Relaxed structures from a DFT study of these cases:
- Pt (Fm-3m)
- pseudomorphic Pt on bare θ-TaN(0001), ending in Ta

They can include metastable forms and reference structures, such as a clean host or a free molecule. Learned potentials proposed many of the starting structures, and made any amorphous part.

Whole layers (N3PtTa4, net moment 0.3 μB), relaxed in r2SCAN+rVV10 with the first 3 atoms held:
8
Lattice="2.5375 -1.465 0 0 2.93 0 0 0 30.6" pbc="T T F"
Ta 0 0 2
N 0.846 1.465 3.44
Ta 0 0 4.88
N 0.846 1.465 6.327
Ta 0 0 7.768
N 0.846 1.465 9.185
Ta 0 0 10.664
Pt 1.692 0 12.797

Whole layers (N3PtTa4, net moment 0.3 μB), relaxed in r2SCAN+rVV10 with the first 3 atoms held:
8
Lattice="2.5375 -1.465 0 0 2.93 0 0 0 30.6" pbc="T T F"
Ta 0 0 2
N 0.846 1.465 3.44
Ta 0 0 4.88
N 0.846 1.465 6.321
Ta 0 0 7.767
N 0.846 1.465 9.183
Ta 0 0 10.681
Pt 0 0 13.098

Whole layers (N3PtTa4, net moment 0.3 μB), relaxed in r2SCAN+rVV10 with the first 3 atoms held:
8
Lattice="2.5375 -1.465 0 0 2.93 0 0 0 30.6" pbc="T T F"
Ta 0 0 2
N 0.846 1.465 3.44
Ta 0 0 4.88
N 0.846 1.465 6.323
Ta 2.537 -1.464 7.766
N 0.845 1.466 9.191
Ta 2.537 -1.464 10.655
Pt 0.845 1.467 12.738

Whole layers (N3PtTa4), relaxed in PBEsol with the first 3 atoms held:
8
Lattice="2.5375 -1.465 0 0 2.93 0 0 0 30.6" pbc="T T F"
Ta 0 0 2
N 0.846 1.465 3.44
Ta 0 0 4.88
N 0.846 1.465 6.315
Ta 0.001 2.929 7.755
N 0.847 1.464 9.17
Ta 0.001 2.928 10.633
Pt 0.847 1.463 12.707

Whole layers (N3PtTa4), relaxed in rev-vdW-DF2 with the first 3 atoms held:
8
Lattice="2.5375 -1.465 0 0 2.93 0 0 0 30.6" pbc="T T F"
Ta 0 0 2
N 0.846 1.465 3.44
Ta 0 0 4.88
N 0.846 1.465 6.328
Ta 2.537 -1.464 7.78
N 0.845 1.466 9.208
Ta 2.537 -1.464 10.683
Pt 0.845 1.467 12.782

Whole layers (N3PtTa4), relaxed in RPBE with the first 3 atoms held:
8
Lattice="2.5375 -1.465 0 0 2.93 0 0 0 30.6" pbc="T T F"
Ta 0 0 2
N 0.846 1.465 3.44
Ta 0 0 4.88
N 0.846 1.465 6.345
Ta 0.001 2.929 7.811
N 0.847 1.464 9.256
Ta 0.001 2.928 10.745
Pt 0.847 1.463 12.88

Whole layers (N3Pt2Ta4, net moment 0.3 μB), relaxed in r2SCAN+rVV10 with the first 3 atoms held:
9
Lattice="2.5375 -1.465 0 0 2.93 0 0 0 30.6" pbc="T T F"
Ta 0 0 2
N 0.846 1.465 3.44
Ta 0 0 4.88
N 0.846 1.465 6.317
Ta 0 0 7.768
N 0.846 1.465 9.18
Ta 2.537 -1.465 10.652
Pt 0.845 1.465 12.76
Pt 1.691 0 15.056

Whole layers (N3Pt2Ta4, net moment 0.3 μB), relaxed in r2SCAN+rVV10 with the first 3 atoms held:
9
Lattice="2.5375 -1.465 0 0 2.93 0 0 0 30.6" pbc="T T F"
Ta 0 0 2
N 0.846 1.465 3.44
Ta 0 0 4.88
N 0.846 1.465 6.317
Ta 0 0 7.768
N 0.846 1.465 9.18
Ta 0 0 10.651
Pt 0.846 1.465 12.755
Pt 0.001 2.929 15.034

Whole layers (N3Pt2Ta4, net moment 0.3 μB), relaxed in r2SCAN+rVV10 with the first 3 atoms held:
9
Lattice="2.5375 -1.465 0 0 2.93 0 0 0 30.6" pbc="T T F"
Ta 0 0 2
N 0.846 1.465 3.44
Ta 0 0 4.88
N 0.846 1.465 6.323
Ta 0 0 7.768
N 0.846 1.466 9.183
Ta 0 0.001 10.657
Pt 1.691 0.001 12.816
Pt 2.533 -1.458 15.076

Whole layers (N3Pt2Ta4, net moment 0.3 μB), relaxed in r2SCAN+rVV10 with the first 3 atoms held:
9
Lattice="2.5375 -1.465 0 0 2.93 0 0 0 30.6" pbc="T T F"
Ta 0 0 2
N 0.846 1.465 3.44
Ta 0 0 4.88
N 0.846 1.465 6.32
Ta 0 0 7.767
N 0.846 1.465 9.18
Ta 0 0 10.676
Pt 0 0 13.106
Pt 0.846 1.465 15.372

Whole layers (N3Pt2Ta4, net moment 0.3 μB), relaxed in r2SCAN+rVV10 with the first 3 atoms held:
9
Lattice="2.5375 -1.465 0 0 2.93 0 0 0 30.6" pbc="T T F"
Ta 0 0 2
N 0.846 1.465 3.44
Ta 0 0 4.88
N 0.846 1.465 6.322
Ta 0 0 7.768
N 0.846 1.465 9.182
Ta 2.537 -1.465 10.657
Pt 1.692 0 12.819
Pt 0.846 1.465 15.099

Whole layers (N3Pt2Ta4), relaxed in PBEsol with the first 3 atoms held:
9
Lattice="2.5375 -1.465 0 0 2.93 0 0 0 30.6" pbc="T T F"
Ta 0 0 2
N 0.846 1.465 3.44
Ta 0 0 4.88
N 0.846 1.465 6.311
Ta 0 0 7.756
N 0.846 1.465 9.163
Ta 0 0 10.627
Pt 0.846 1.465 12.725
Pt 2.537 -1.465 14.981

Whole layers (N3Pt2Ta4), relaxed in rev-vdW-DF2 with the first 3 atoms held:
9
Lattice="2.5375 -1.465 0 0 2.93 0 0 0 30.6" pbc="T T F"
Ta 0 0 2
N 0.846 1.465 3.44
Ta 0 0 4.88
N 0.846 1.465 6.323
Ta 0 0 7.78
N 0.846 1.465 9.199
Ta 0 0 10.676
Pt 0.846 1.465 12.796
Pt 2.537 -1.464 15.102

Whole layers (N3Pt2Ta4), relaxed in RPBE with the first 3 atoms held:
9
Lattice="2.5375 -1.465 0 0 2.93 0 0 0 30.6" pbc="T T F"
Ta 0 0 2
N 0.846 1.465 3.44
Ta 0 0 4.88
N 0.846 1.465 6.34
Ta 0 0 7.812
N 0.846 1.465 9.248
Ta 0 2.929 10.739
Pt 0.846 1.464 12.893
Pt 0 2.929 15.254

Whole layers (N3Pt3Ta4, net moment 1 μB), relaxed in r2SCAN+rVV10 with the first 3 atoms held:
10
Lattice="2.5375 -1.465 0 0 2.93 0 0 0 30.6" pbc="T T F"
Ta 0 0 2
N 0.846 1.465 3.44
Ta 0 0 4.88
N 0.846 1.465 6.318
Ta 0 0 7.767
N 0.846 1.465 9.181
Ta 0 0 10.651
Pt 0.846 1.465 12.773
Pt 0 0 15.029
Pt 0.846 1.465 17.19

Whole layers (N3Pt3Ta4, net moment 1.2 μB), relaxed in r2SCAN+rVV10 with the first 3 atoms held:
10
Lattice="2.5375 -1.465 0 0 2.93 0 0 0 30.6" pbc="T T F"
Ta 0 0 2
N 0.846 1.465 3.44
Ta 0 0 4.88
N 0.846 1.465 6.318
Ta 0 0 7.767
N 0.846 1.465 9.182
Ta 0 0 10.65
Pt 0.846 1.464 12.78
Pt 0.002 2.927 15.027
Pt 1.692 0 17.176

Whole layers (N3Pt3Ta4, net moment 1.1 μB), relaxed in r2SCAN+rVV10 with the first 3 atoms held:
10
Lattice="2.5375 -1.465 0 0 2.93 0 0 0 30.6" pbc="T T F"
Ta 0 0 2
N 0.846 1.465 3.44
Ta 0 0 4.88
N 0.846 1.465 6.326
Ta 2.537 1.464 7.768
N 0.845 1.464 9.183
Ta 2.536 1.464 10.656
Pt 1.69 -0.002 12.838
Pt 0.844 1.463 15.093
Pt 1.69 -0.002 17.26

Whole layers (N3Pt3Ta4, net moment 1.1 μB), relaxed in r2SCAN+rVV10 with the first 3 atoms held:
10
Lattice="2.5375 -1.465 0 0 2.93 0 0 0 30.6" pbc="T T F"
Ta 0 0 2
N 0.846 1.465 3.44
Ta 0 0 4.88
N 0.846 1.465 6.326
Ta 0.001 2.929 7.769
N 0.847 1.464 9.184
Ta 0.001 2.928 10.657
Pt 1.694 -0.004 12.845
Pt 0.849 1.459 15.093
Pt 0.001 2.928 17.246

Whole layers (N3Pt3Ta4, net moment 0.6 μB), relaxed in r2SCAN+rVV10 with the first 3 atoms held:
10
Lattice="2.5375 -1.465 0 0 2.93 0 0 0 30.6" pbc="T T F"
Ta 0 0 2
N 0.846 1.465 3.44
Ta 0 0 4.88
N 0.846 1.465 6.318
Ta 2.537 -1.465 7.767
N 0.845 1.465 9.183
Ta 2.537 1.465 10.652
Pt 0.845 1.465 12.788
Pt 1.691 0 15.064
Pt 2.533 1.465 17.21

Whole layers (N3Pt3Ta4, net moment 1.1 μB), relaxed in r2SCAN+rVV10 with the first 3 atoms held:
10
Lattice="2.5375 -1.465 0 0 2.93 0 0 0 30.6" pbc="T T F"
Ta 0 0 2
N 0.846 1.465 3.44
Ta 0 0 4.88
N 0.846 1.465 6.318
Ta 2.537 1.465 7.767
N 0.845 1.465 9.182
Ta 2.536 1.465 10.652
Pt 0.844 1.465 12.781
Pt 1.687 0 15.063
Pt 0.846 1.465 17.225

Whole layers (N3Pt3Ta4, net moment 1.2 μB), relaxed in r2SCAN+rVV10 with the first 3 atoms held:
10
Lattice="2.5375 -1.465 0 0 2.93 0 0 0 30.6" pbc="T T F"
Ta 0 0 2
N 0.846 1.465 3.44
Ta 0 0 4.88
N 0.846 1.464 6.318
Ta 0.001 2.929 7.767
N 0.847 1.463 9.183
Ta 0.001 2.928 10.652
Pt 0.848 1.462 12.788
Pt 1.695 -0.005 15.064
Pt 0.002 2.927 17.211

Whole layers (N3Pt3Ta4), relaxed in PBEsol with the first 3 atoms held:
10
Lattice="2.5375 -1.465 0 0 2.93 0 0 0 30.6" pbc="T T F"
Ta 0 0 2
N 0.846 1.465 3.44
Ta 0 0 4.88
N 0.846 1.465 6.312
Ta 0 0 7.756
N 0.846 1.465 9.164
Ta 0 0 10.627
Pt 0.846 1.465 12.749
Pt 0 0 14.978
Pt 1.692 0 17.114

Whole layers (N3Pt3Ta4), relaxed in rev-vdW-DF2 with the first 3 atoms held:
10
Lattice="2.5375 -1.465 0 0 2.93 0 0 0 30.6" pbc="T T F"
Ta 0 0 2
N 0.846 1.465 3.44
Ta 0 0 4.88
N 0.846 1.465 6.324
Ta 0 0 7.78
N 0.846 1.465 9.201
Ta 0 0 10.676
Pt 0.846 1.465 12.819
Pt 0 0 15.095
Pt 1.692 0 17.284

Whole layers (N3Pt3Ta4, net moment 0.4 μB), relaxed in RPBE with the first 3 atoms held:
10
Lattice="2.5375 -1.465 0 0 2.93 0 0 0 30.6" pbc="T T F"
Ta 0 0 2
N 0.846 1.465 3.44
Ta 0 0 4.88
N 0.846 1.465 6.34
Ta 0 0 7.812
N 0.846 1.465 9.25
Ta 0 0 10.739
Pt 0.846 1.465 12.915
Pt 0 0 15.243
Pt 1.692 0 17.483
